Relaxed structures: P4/nmm BiOF(001) on F-43m CdS(100)

5 cells of BiOF(001) on 4 of CdS(100), with [2-10] along [01-1]; the film is strained by −0.6% and −0.6% in the plane and +0.9% along its normal. The learned potential PET-MAD placed the film on the substrate, for up to three pairs of terminations. DFT then relaxed up to 6 Å on each side of the interface, with the rest of the substrate held and the rest of the film rigid, and the same atoms of each slab alone.

The interface (30 Bi, 32 Cd, 30 F, 30 O and 32 S atoms), relaxed in r2SCAN+rVV10:
154
Lattice="0 8.2902 0 -8.2902 0 0 0 0 53.76" pbc="T T F"
Cd -4.143 4.137 6.877
Cd -8.288 8.282 6.877
S -6.468 4.144 7.081
S -1.817 4.143 7.078
S -5.963 8.288 7.078
S -2.323 8.289 7.081
Cd -6.217 2.069 8.568
Cd -2.072 2.071 8.571
Cd -6.217 6.216 8.571
Cd -2.072 6.214 8.568
S -4.145 2.085 10.053
S 0.001 2.061 10.053
S -4.144 6.206 10.053
S 0 6.23 10.053
Cd -4.145 0 11.503
Cd 0 0 11.503
Cd -4.145 4.145 11.503
Cd 0 4.145 11.503
S -6.218 0 12.969
S -2.072 0 12.969
S -6.218 4.145 12.969
S -2.072 4.145 12.969
Cd -6.218 2.072 14.434
Cd -2.072 2.072 14.434
Cd -6.218 6.218 14.434
Cd -2.072 6.218 14.434
S -4.145 2.072 15.9
S 0 2.072 15.9
S -4.145 6.218 15.9
S 0 6.218 15.9
Cd -4.145 0 17.365
Cd 0 0 17.365
Cd -4.145 4.145 17.365
Cd 0 4.145 17.365
S -6.218 0 18.831
S -2.072 0 18.831
S -6.218 4.145 18.831
S -2.072 4.145 18.831
Cd -6.218 2.072 20.296
Cd -2.072 2.072 20.296
Cd -6.218 6.218 20.296
Cd -2.072 6.218 20.296
S -4.145 2.072 21.762
S 0 2.072 21.762
S -4.145 6.218 21.762
S 0 6.218 21.762
Cd -4.145 0 23.227
Cd 0 0 23.227
Cd -4.145 4.145 23.227
Cd 0 4.145 23.227
S -2.086 0.035 24.679
S -6.23 4.11 24.677
S -2.056 4.242 24.7
S -6.201 8.187 24.669
Cd -6.337 1.975 26.065
Cd -2.237 2.146 26.103
Cd -6.017 6.141 26.193
Cd -1.892 6.315 26.225
S -0.158 1.612 27.519
S -4.331 2.534 27.567
S -3.961 6.166 27.7
S -8.072 6.283 27.699
Cd -8.161 3.927 27.894
Cd -4.218 0.215 28.047
F -5.739 8.166 29.988
F -2.823 0.883 30.056
F -7.52 3.283 30.097
F -1.402 6.239 30.318
F -4.501 4.634 30.405
Bi -0.383 0.414 30.967
Bi -5.276 2.133 30.979
Bi -2.029 3.886 31.048
Bi -6.857 5.419 31.032
Bi -3.604 7.055 31.015
O -6.955 1.304 32.203
O -1.148 2.121 32.191
O -4.447 0.495 32.325
O -3.61 2.956 32.325
O -6.117 3.792 32.347
O -0.306 4.62 32.271
O -7.762 7.128 32.278
O -1.954 7.926 32.328
O -2.79 5.412 32.423
O -5.294 6.282 32.414
Bi -2.793 1.274 33.61
Bi -7.817 2.937 33.58
Bi -4.485 4.588 33.639
Bi -1.079 6.272 33.629
Bi -6.105 7.994 33.588
F -0.309 0.512 34.438
F -5.292 2.119 34.458
F -1.822 3.745 34.465
F -7.05 5.388 34.478
F -3.585 7.223 34.495
F -2.787 1.301 36.368
F -7.761 2.959 36.368
F -4.445 4.617 36.368
F -1.129 6.275 36.368
F -6.103 7.933 36.368
Bi -0.302 0.474 37.222
Bi -5.276 2.132 37.222
Bi -1.96 3.79 37.222
Bi -6.934 5.448 37.222
Bi -3.618 7.106 37.222
O -4.447 0.473 38.53
O -6.933 1.302 38.53
O -1.131 2.131 38.53
O -3.617 2.961 38.53
O -6.105 3.789 38.53
O -0.301 4.619 38.53
O -2.789 5.447 38.53
O -5.275 6.277 38.53
O -7.763 7.105 38.53
O -1.959 7.935 38.53
Bi -2.786 1.304 39.837
Bi -7.76 2.962 39.837
Bi -4.444 4.62 39.837
Bi -1.128 6.278 39.837
Bi -6.102 7.936 39.837
F -0.304 0.471 40.687
F -5.279 2.129 40.687
F -1.962 3.787 40.687
F -6.936 5.445 40.687
F -3.62 7.103 40.687
F -2.762 1.314 42.587
F -7.736 2.972 42.587
F -4.42 4.63 42.587
F -1.104 6.288 42.587
F -6.078 7.946 42.587
Bi -0.346 0.465 43.457
Bi -5.32 2.123 43.457
Bi -2.004 3.781 43.457
Bi -6.978 5.439 43.457
Bi -3.662 7.097 43.457
O -6.951 1.299 44.748
O -3.635 2.957 44.748
O -0.319 4.615 44.748
O -5.293 6.273 44.748
O -1.977 7.931 44.748
O -4.476 0.47 44.757
O -1.16 2.128 44.757
O -6.134 3.786 44.757
O -2.818 5.444 44.757
O -7.792 7.102 44.757
Bi -2.886 1.231 46.064
Bi -7.86 2.889 46.064
Bi -4.544 4.548 46.064
Bi -1.228 6.205 46.064
Bi -6.202 7.864 46.064
F -0.161 0.6 46.878
F -5.135 2.258 46.878
F -1.819 3.916 46.878
F -6.793 5.574 46.878
F -3.477 7.232 46.878

The strained slab of P4/nmm BiOF(001) alone (30 Bi, 30 F and 30 O atoms), relaxed in r2SCAN+rVV10:
90
Lattice="0 8.2902 0 -8.2902 0 0 0 0 30.24" pbc="T T F"
F -2.653 1.194 6.811
F -7.646 2.708 6.781
F -4.19 4.703 6.783
F -1.332 6.208 6.81
F -6.051 8.138 6.804
Bi -0.352 0.56 7.588
Bi -5.362 2.046 7.58
Bi -2.063 3.866 7.585
Bi -3.568 7.114 7.59
Bi -6.952 5.471 7.662
O -4.449 0.485 8.921
O -6.934 1.305 8.934
O -1.128 2.137 8.914
O -3.621 2.973 8.899
O -6.122 3.798 8.871
O -0.307 4.629 8.883
O -2.794 5.459 8.937
O -5.285 6.28 8.882
O -7.764 7.105 8.891
O -1.961 7.939 8.933
Bi -2.813 1.332 10.198
Bi -7.791 2.983 10.204
Bi -4.471 4.61 10.202
Bi -1.136 6.306 10.221
Bi -6.112 7.931 10.21
F -6.922 5.443 11.043
F -0.249 0.406 11.068
F -5.244 2.172 11.058
F -1.911 3.785 11.06
F -3.618 7.079 11.068
F -2.771 1.299 12.973
F -7.745 2.957 12.973
F -4.429 4.615 12.973
F -1.113 6.273 12.973
F -6.087 7.931 12.973
Bi -0.286 0.471 13.826
Bi -5.26 2.129 13.826
Bi -1.944 3.787 13.826
Bi -6.918 5.445 13.826
Bi -3.602 7.103 13.826
O -4.431 0.471 15.134
O -6.918 1.3 15.134
O -1.115 2.129 15.134
O -3.602 2.958 15.134
O -6.089 3.787 15.134
O -0.286 4.616 15.134
O -2.773 5.445 15.134
O -5.26 6.274 15.134
O -7.747 7.103 15.134
O -1.944 7.932 15.134
Bi -2.771 1.301 16.442
Bi -7.745 2.959 16.442
Bi -4.429 4.617 16.442
Bi -1.113 6.276 16.442
Bi -6.087 7.934 16.442
F -0.289 0.469 17.292
F -5.263 2.127 17.292
F -1.947 3.785 17.292
F -6.921 5.443 17.292
F -3.605 7.101 17.292
F -2.747 1.311 19.192
F -7.721 2.969 19.192
F -4.405 4.627 19.192
F -1.089 6.285 19.192
F -6.063 7.944 19.192
Bi -0.33 0.462 20.061
Bi -5.304 2.12 20.061
Bi -1.988 3.778 20.061
Bi -6.962 5.436 20.061
Bi -3.646 7.094 20.061
O -4.461 0.467 21.362
O -6.936 1.297 21.353
O -1.145 2.125 21.362
O -3.62 2.955 21.353
O -6.119 3.783 21.362
O -0.304 4.613 21.353
O -2.803 5.441 21.362
O -5.278 6.271 21.353
O -7.777 7.099 21.362
O -1.962 7.929 21.353
Bi -2.87 1.229 22.668
Bi -7.845 2.887 22.668
Bi -4.529 4.545 22.668
Bi -1.212 6.203 22.668
Bi -6.186 7.861 22.668
F -0.145 0.597 23.483
F -5.12 2.255 23.483
F -1.804 3.913 23.483
F -6.778 5.571 23.483
F -3.462 7.229 23.483

The interface (30 Bi, 32 Cd, 30 F, 30 O and 32 S atoms), relaxed in r2SCAN+rVV10:
154
Lattice="0 8.2902 0 -8.2902 0 0 0 0 56" pbc="T T F"
S -6.318 4.136 6.753
S -2.173 8.281 6.753
Cd -2.044 1.603 8.5
Cd -6.193 2.537 8.512
Cd -6.189 5.748 8.5
Cd -2.048 6.682 8.512
S -8.282 2.068 9.915
S -4.129 2.076 9.911
S -8.274 6.221 9.911
S -4.137 6.213 9.915
Cd -4.167 0.001 11.383
Cd -4.126 4.144 11.389
Cd -0.021 4.146 11.383
Cd -8.271 8.289 11.389
S -6.218 0 12.841
S -2.072 0 12.841
S -6.218 4.145 12.841
S -2.072 4.145 12.841
Cd -6.218 2.072 14.307
Cd -2.072 2.072 14.307
Cd -6.218 6.218 14.307
Cd -2.072 6.218 14.307
S -4.145 2.072 15.772
S 0 2.072 15.772
S -4.145 6.218 15.772
S 0 6.218 15.772
Cd -4.145 0 17.238
Cd 0 0 17.238
Cd -4.145 4.145 17.238
Cd 0 4.145 17.238
S -6.218 0 18.703
S -2.072 0 18.703
S -6.218 4.145 18.703
S -2.072 4.145 18.703
Cd -6.218 2.072 20.169
Cd -2.072 2.072 20.169
Cd -6.218 6.218 20.169
Cd -2.072 6.218 20.169
S -4.145 2.072 21.634
S 0 2.072 21.634
S -4.145 6.218 21.634
S 0 6.218 21.634
Cd -4.145 0 23.1
Cd 0 0 23.1
Cd -4.145 4.145 23.1
Cd 0 4.145 23.1
S -6.218 0 24.565
S -2.072 0 24.565
S -6.218 4.145 24.565
S -2.072 4.145 24.565
Cd -6.083 2.11 26.026
Cd -2.005 2.07 26.001
Cd -6.127 6.192 26.046
Cd -2.119 6.252 26.042
S -4.024 1.844 27.449
S -8.225 2.346 27.453
S -4.104 5.726 27.506
S -8.253 6.449 27.569
Cd -4.396 7.851 28.565
Cd -7.629 0.316 28.758
Cd -0.763 4.388 28.786
Cd -4.135 2.641 29.974
S -5.744 0.638 30.317
S -2.272 4.049 30.58
F -4.344 3.001 32.364
F -2.313 0.184 32.493
F -7.424 1.823 32.581
F -0.247 5.175 32.554
F -5.705 6.5 32.627
Bi -1.343 2.364 33.346
Bi -4.712 0.799 33.422
Bi -6.428 4.115 33.382
Bi -3.07 5.793 33.416
Bi -7.949 7.345 33.387
O -2.256 4.131 34.618
O -1.397 6.614 34.646
O -0.576 0.794 34.7
O -3.081 1.635 34.684
O -5.578 2.445 34.715
O -8.063 3.303 34.718
O -4.719 4.934 34.665
O -3.877 7.407 34.707
O -6.382 8.245 34.742
O -7.21 5.781 34.758
Bi -7.212 1.622 35.998
Bi -3.892 3.276 35.982
Bi -0.617 4.935 35.991
Bi -5.537 6.573 36.02
Bi -2.211 8.27 35.997
F -1.481 2.492 36.842
F -3.052 5.774 36.833
F -4.697 0.803 36.855
F -6.357 4.154 36.861
F -8.104 7.447 36.858
F -7.211 1.63 38.754
F -3.895 3.288 38.754
F -0.579 4.946 38.754
F -5.553 6.604 38.754
F -2.237 8.262 38.754
Bi -4.726 0.803 39.607
Bi -1.41 2.461 39.607
Bi -6.384 4.119 39.607
Bi -3.068 5.777 39.607
Bi -8.042 7.435 39.607
O -0.581 0.802 40.915
O -3.067 1.632 40.915
O -5.555 2.46 40.915
O -8.041 3.29 40.915
O -2.239 4.118 40.915
O -4.726 4.948 40.915
O -7.213 5.776 40.915
O -1.409 6.606 40.915
O -3.897 7.434 40.915
O -6.383 8.264 40.915
Bi -7.21 1.633 42.223
Bi -3.894 3.291 42.223
Bi -0.578 4.949 42.223
Bi -5.552 6.607 42.223
Bi -2.236 8.265 42.223
F -4.729 0.8 43.072
F -1.413 2.458 43.072
F -6.387 4.116 43.072
F -3.071 5.774 43.072
F -8.045 7.432 43.072
F -7.186 1.643 44.973
F -3.87 3.301 44.973
F -0.554 4.959 44.973
F -5.528 6.617 44.973
F -2.212 8.275 44.973
Bi -4.77 0.794 45.842
Bi -1.454 2.452 45.842
Bi -6.428 4.11 45.842
Bi -3.112 5.768 45.842
Bi -8.086 7.426 45.842
O -0.61 0.799 47.143
O -3.085 1.629 47.134
O -5.584 2.457 47.143
O -8.059 3.287 47.134
O -2.268 4.115 47.143
O -4.743 4.945 47.134
O -7.242 5.773 47.143
O -1.427 6.603 47.134
O -3.926 7.431 47.143
O -6.401 8.261 47.134
Bi -7.31 1.561 48.449
Bi -3.994 3.219 48.449
Bi -0.678 4.877 48.449
Bi -5.652 6.535 48.449
Bi -2.336 8.193 48.449
F -4.585 0.929 49.264
F -1.269 2.587 49.264
F -6.243 4.245 49.264
F -2.927 5.903 49.264
F -7.901 7.561 49.264
